Relaxed structures from a DFT study of the aqueous equilibrium [Ga(H2O)6]³⁺ + S2O3²⁻ ⇌ [Ga(S2O3)(H2O)5]⁺ + H2O; ligand, in any protonation state: thiosulfate

They can include metastable forms and fragments. Learned potentials proposed many of the starting structures.

A dissolved species (1 Ga, 10 H, 8 O and 2 S atoms, charge +1, singlet), relaxed in B3LYP-D4 in a continuum of water:
21
pbc="F F F"
Ga 0.238 0.39 0.155
S 1.692 -1.436 0.126
S 0.42 -2.949 -0.591
O 1.24 -4.148 -0.647
O -0.7 -3.058 0.368
O -0.063 -2.512 -1.917
O 0.938 1.026 1.978
O -1.053 1.982 0.188
O -0.5 0.089 -1.711
O 1.656 1.656 -0.613
O -1.278 -0.583 1.092
H -0.83 2.733 -0.39
H -0.432 -0.878 -1.958
H -1.226 -1.565 0.907
H 0.501 0.614 2.744
H 1.59 2.594 -0.36
H -1.247 2.357 1.065
H -2.174 -0.293 0.846
H -1.427 0.354 -1.841
H 1.731 1.64 -1.583
H 0.924 1.986 2.14

A dissolved species (1 Ga, 8 H, 7 O and 2 S atoms, charge +1, singlet), relaxed in B3LYP-D4 in a continuum of water:
18
pbc="F F F"
Ga 0.11 -0.075 0.085
S -0.908 -1.175 1.876
S -2.457 0.086 1.226
O -1.732 0.75 0.055
O -2.781 1.06 2.252
O -3.586 -0.698 0.757
O 0.56 1.113 -1.473
O -0.42 -1.495 -1.3
O 1.969 -0.866 0.115
O 0.846 1.458 1.228
H 1.319 0.846 -2.021
H -0.175 1.308 -2.082
H 0.031 -1.463 -2.163
H -0.404 -2.424 -1.012
H 2.712 -0.242 0.206
H 2.2 -1.481 -0.605
H 1.449 2.081 0.785
H 1.268 1.217 2.072

A dissolved species (1 Ga, 10 H, 8 O and 2 S atoms, charge +1, singlet), relaxed in B3LYP-D4 in a continuum of water:
21
pbc="F F F"
Ga 0.025 0.126 -0.464
S 1.471 -1.664 -0.066
S 1.099 -2.03 1.969
O 1.96 -3.146 2.328
O 1.429 -0.787 2.698
O -0.339 -2.345 2.091
O 0.543 1.187 1.187
O -1.245 1.7 -0.809
O -0.569 -0.631 -2.273
O 1.451 1.125 -1.557
O -1.591 -0.737 0.404
H -0.825 2.573 -0.906
H -1.417 -1.109 -2.256
H -2.216 -0.12 0.821
H 0.894 0.575 1.896
H 2.148 1.543 -1.02
H -1.858 1.604 -1.559
H -1.298 -1.382 1.11
H -0.62 -0.006 -3.019
H 1.129 1.814 -2.165
H -0.171 1.71 1.591

A dissolved species with 12 outer waters (1 Ga, 34 H, 20 O and 2 S atoms, charge +1, singlet), relaxed in B3LYP-D4 in a continuum of water:
57
pbc="F F F"
Ga 0.138 -0.387 0.074
S 1.526 -2.204 -0.567
S 1.728 -3.285 1.205
O 2.602 -4.406 0.891
O 2.321 -2.368 2.213
O 0.378 -3.705 1.633
O 1.321 0.069 1.698
O -1.051 1.134 0.708
O -1.052 -0.549 -1.556
O 1.207 0.908 -1.075
O -1.127 -1.561 1.153
H -0.947 1.351 1.666
H -1.942 -0.969 -1.37
H -1.563 -1.216 1.988
H 1.802 -0.743 2.004
H 1.777 1.54 -0.548
H -1.098 1.996 0.216
H -0.702 -2.427 1.397
H -1.189 0.345 -1.981
H 0.609 1.429 -1.679
H 0.788 0.412 2.468
O 2.41 1.901 -5.222
H 2.563 1.205 -4.532
H 2.685 2.734 -4.809
O -1.386 -2.958 4.861
H -1.635 -3.01 5.796
H -0.461 -2.602 4.854
O -3.206 -1.86 -0.768
H -4.006 -1.342 -0.588
H -2.745 -1.929 0.091
O -0.754 1.839 -2.588
H -0.693 1.924 -3.57
H -1.131 2.643 -2.181
O 2.568 -0.152 -3.412
H 1.746 -0.597 -3.731
H 2.296 0.214 -2.549
O 1.057 -1.761 4.659
H 0.802 -0.841 4.48
H 1.493 -2.056 3.831
O 2.758 2.253 0.586
H 2.447 1.617 1.261
H 2.457 3.121 0.896
O -0.28 1.519 -5.217
H -0.736 1.859 -6.001
H 0.68 1.751 -5.324
O -2.271 -0.871 3.441
H -2.076 -1.655 4.026
H -3.232 -0.746 3.446
O -1.399 3.525 -0.527
H -2.26 3.903 -0.287
H -0.752 4.218 -0.317
O -0.457 1.093 3.365
H -1.167 0.446 3.6
H -0.397 1.744 4.079
O 0.081 -1.121 -4.218
H -0.347 -1.107 -3.341
H -0.174 -0.267 -4.629

A dissolved species with 12 outer waters (24 H, 15 O and 2 S atoms, charge -2, singlet), relaxed in B3LYP-D4 in a continuum of water:
41
pbc="F F F"
S -0.291 -0.671 -1.499
S 0.457 0.766 -0.278
O 0.176 2.104 -0.867
O 1.926 0.566 -0.161
O -0.167 0.667 1.065
O 0.459 -2.759 2.561
H -0.329 -2.486 2.036
H 1.175 -2.122 2.334
O -1.74 -2.22 0.963
H -1.276 -1.81 0.199
H -2.462 -1.578 1.161
O 1.158 1.018 3.466
H 0.67 1.006 2.611
H 1.567 1.895 3.508
O 1.211 -5.253 1.717
H 0.938 -4.356 2.038
H 1.192 -5.813 2.507
O -2.448 2.054 1.825
H -2.617 2.506 0.968
H -1.597 1.597 1.647
O -2.518 2.946 -0.856
H -1.561 2.731 -0.9
H -2.943 2.121 -1.177
O 2.587 -0.988 2.092
H 2.272 -0.317 2.736
H 2.433 -0.54 1.232
O 3.287 0.931 -2.588
H 2.666 1.583 -2.983
H 2.89 0.756 -1.706
O -3.799 -0.326 1.191
H -3.806 -0.175 0.221
H -3.393 0.504 1.535
O 1.221 2.665 -3.364
H 1.457 3.605 -3.367
H 0.798 2.512 -2.487
O -3.358 0.341 -1.51
H -3.799 0.059 -2.326
H -2.429 0.009 -1.583
O 3.006 -1.407 -4.014
H 3.863 -1.558 -4.439
H 3.123 -0.564 -3.508

A dissolved species (1 Ga, 10 H, 8 O and 2 S atoms, charge +1, singlet), relaxed in B3LYP-D4 in a continuum of water:
21
pbc="F F F"
Ga -0.248 0.113 0.402
S 0.874 -1.912 0.715
S 1.818 -2.14 -1.15
O 2.693 -0.963 -1.334
O 2.555 -3.39 -1.062
O 0.75 -2.167 -2.171
O 0.268 0.782 2.274
O -1.035 -0.377 -1.402
O -1.944 -0.582 1.325
O 1.347 1.1 -0.376
O -1.224 1.892 0.114
H 1.152 1.187 2.326
H -2.543 -1.08 0.741
H -0.929 2.636 0.669
H -0.457 -1.053 -1.86
H 1.135 1.782 -1.036
H -2.195 1.867 0.178
H -2.496 0.078 1.781
H 1.975 0.455 -0.812
H -1.151 0.365 -2.02
H -0.344 1.41 2.698

A dissolved species (1 Ga, 8 H, 7 O and 2 S atoms, charge +1, singlet), relaxed in B3LYP-D4 in a continuum of water:
18
pbc="F F F"
Ga 0.118 -0.049 0.088
S 2.078 1.092 -0.466
S 0.619 2.317 -1.349
O -0.621 1.515 -0.948
O 0.61 3.627 -0.723
O 0.776 2.335 -2.792
O -0.153 0.904 1.878
O 0.853 -1.624 1.12
O 0.141 -1.239 -1.586
O -1.783 -0.656 0.352
H -2.402 -0.439 -0.369
H -0.851 0.548 2.457
H -0.453 -2.011 -1.584
H 0.723 -2.508 0.731
H 0.633 1.037 2.437
H 1.012 -1.561 -1.879
H -1.918 -1.597 0.566
H 0.618 -1.69 2.063

A dissolved species (1 Ga, 10 H, 8 O and 2 S atoms, charge +1, singlet), relaxed in B3LYP-D4 in a continuum of water:
21
pbc="F F F"
Ga -0.154 -0.011 0.46
S 1.923 1.05 0.374
S 2.346 0.935 -1.683
O 2.365 -0.5 -2.037
O 3.638 1.58 -1.85
O 1.252 1.636 -2.386
O 0.388 -1.605 -0.672
O -1.979 -0.949 0.519
O 0.35 -1.064 2.146
O -0.91 1.369 1.777
O -0.965 1.025 -1.086
H -0.32 -1.976 -1.226
H -1.62 0.544 -1.621
H -1.642 1.071 2.347
H 0.807 -1.906 1.976
H -2.05 -1.722 1.107
H 1.14 -1.358 -1.284
H -0.365 -1.263 2.777
H -2.749 -0.385 0.709
H -0.246 1.331 -1.71
H -1.209 2.198 1.363

A dissolved species (1 Ga, 10 H, 8 O and 2 S atoms, charge +1, singlet), relaxed in B3LYP-D4 in a continuum of water:
21
pbc="F F F"
Ga -0.402 0.239 -0.081
S 1.265 1.533 0.929
S 2.919 0.248 0.746
O 3.125 0.03 -0.701
O 4.025 0.945 1.383
O 2.566 -1.018 1.422
O 0.059 -1.544 0.787
O -1.76 0.688 1.393
O -1.892 -0.841 -0.989
O -1.182 1.851 -1.075
O 0.691 -0.229 -1.713
H 1.005 -1.52 1.114
H -0.499 -1.769 1.552
H -1.454 0.553 2.308
H -2.63 0.256 1.329
H -2.701 -0.36 -1.241
H -2.182 -1.651 -0.534
H -0.978 1.887 -2.026
H -2.139 2.007 -0.99
H 1.67 -0.205 -1.511
H 0.495 -1.099 -2.102

A dissolved species with 12 outer waters (1 Ga, 34 H, 20 O and 2 S atoms, charge +1, singlet), relaxed in B3LYP-D4 in a continuum of water:
57
pbc="F F F"
Ga -0.587 -0.837 -0.084
S 0.47 -2.884 0.527
S 1.855 -3.157 -1.004
O 2.839 -2.045 -0.912
O 2.474 -4.453 -0.761
O 1.13 -3.086 -2.286
O -0.33 -0.152 1.802
O -1.013 -1.486 -1.957
O -2.406 -1.443 0.467
O 1.094 0.047 -0.801
O -1.363 1.015 -0.562
H 0.621 -0.09 2.168
H -3.117 -1.312 -0.223
H -0.75 1.745 -0.295
H -0.283 -2.083 -2.263
H 1.242 0.98 -0.49
H -2.285 1.237 -0.238
H -2.756 -0.99 1.29
H 1.917 -0.482 -0.728
H -1.094 -0.746 -2.617
H -0.752 0.705 1.978
O 4.038 -0.583 1.173
H 4.127 0.222 0.608
H 3.68 -1.255 0.558
O -3.507 -0.062 2.465
H -3.727 0.659 1.834
H -2.86 0.321 3.077
O 2.024 0.101 2.799
H 2.126 -0.363 3.665
H 2.78 -0.19 2.216
O 2.279 -1.219 5.191
H 2.543 -0.646 5.928
H 1.443 -1.618 5.482
O -1.482 0.745 -3.351
H -1.433 1.177 -2.472
H -0.834 1.19 -3.918
O 0.824 2.537 0.017
H 1.083 3.314 -0.501
H 1.11 2.71 0.957
O -3.921 -0.452 -3.812
H -4.563 0.145 -4.225
H -3.081 0.059 -3.77
O -3.877 1.43 0.179
H -4.263 0.694 -0.359
H -4.334 2.242 -0.088
O 4.155 1.588 -0.56
H 3.317 2.065 -0.461
H 4.047 1.044 -1.377
O -4.418 -0.852 -1.193
H -5.226 -1.376 -1.091
H -4.278 -0.737 -2.173
O 3.971 -0.185 -2.689
H 3.331 0.044 -3.38
H 3.566 -0.939 -2.213
O 1.661 2.794 2.549
H 0.973 3.075 3.172
H 1.821 1.838 2.75
